Relaxed structures from a DFT study of the aqueous half-reaction [VOF2(H2O)3]⁺ + H⁺ + e⁻ ⇌ [VF2(OH)(H2O)3]⁺

They can include metastable forms and fragments. Learned potentials proposed many of the starting structures.

A dissolved species (2 F, 7 H, 4 O and 1 V atoms, charge +1, doublet), relaxed in B3LYP-D4 in a continuum of water:
14
pbc="F F F"
V 0.421 -0.088 0.376
F 1.057 -1.592 -0.371
F 1.676 0.055 1.654
O -0.654 -1.32 1.623
O -0.564 1.301 0.7
O 1.669 0.92 -0.912
O -1.011 -0.442 -1.177
H -1.47 -1.695 1.247
H -1.453 0.312 -1.601
H -0.896 -0.95 2.491
H -1.365 1.712 0.331
H 1.94 1.814 -0.637
H 1.355 0.998 -1.83
H -0.706 -1.026 -1.893

A dissolved species (2 F, 7 H, 4 O and 1 V atoms, charge +1, doublet), relaxed in B3LYP-D4 in a continuum of water:
14
pbc="F F F"
V -0.3 0.059 -0.488
F -1.529 0.153 -1.799
F 0.774 1.344 -1.132
O 0.667 -1.336 -1.597
O 1.345 -0.055 0.876
O -1.192 1.666 0.497
O -1.077 -1.024 0.618
H 0.135 -1.964 -2.117
H 1.191 -0.343 1.791
H -0.994 -1.253 1.561
H -1.702 1.456 1.299
H -0.596 2.398 0.733
H 1.378 -1.845 -1.168
H 1.898 0.743 0.926

A dissolved species with 12 outer waters (2 F, 31 H, 16 O and 1 V atoms, charge +1, doublet), relaxed in B3LYP-D4 in a continuum of water:
50
pbc="F F F"
V -0.859 -1.636 -0.804
F -2.411 -2.415 -1.366
F -0.607 -0.713 -2.407
O 0.154 -3.168 -1.633
O 0.967 -0.618 -0.402
O -1.915 0.031 -0.201
O -0.744 -2.173 0.811
H 1.117 -3.014 -1.878
H 1.22 -0.619 0.539
H -0.178 -1.772 1.599
H -1.616 0.418 0.673
H -1.899 0.794 -0.841
H 0.09 -4.039 -1.145
H 0.962 0.345 -0.689
O 1.665 -0.533 -3.85
H 0.793 -0.564 -3.394
H 1.478 -0.715 -4.784
O 0.64 -0.928 2.466
H 0.06 -0.125 2.525
H 0.806 -1.257 3.385
O 1.144 -1.915 4.954
H 0.384 -1.853 5.555
H 1.856 -1.441 5.413
O 0.331 3.287 1.121
H 1.044 3.756 1.58
H 0.733 2.876 0.314
O -3.056 1.805 3.828
H -3.865 2.107 3.384
H -2.817 2.538 4.418
O -1.05 1.121 2.083
H -0.555 1.939 1.836
H -1.763 1.399 2.706
O -1.748 2.241 -1.717
H -2.212 2.376 -2.556
H -1.975 3.011 -1.133
O -2.044 4.245 0.089
H -2.746 4.074 0.735
H -1.206 4.014 0.555
O 2.623 -2.712 -2.465
H 3.211 -2.401 -1.76
H 2.415 -1.908 -3.002
O 0.925 1.92 -1.139
H 0.028 2.058 -1.522
H 1.57 2.041 -1.88
O 2.628 1.982 -3.268
H 2.368 1.071 -3.549
H 3.565 1.916 -3.028
O -0.099 -5.445 -0.293
H 0.026 -5.285 0.656
H 0.564 -6.117 -0.519
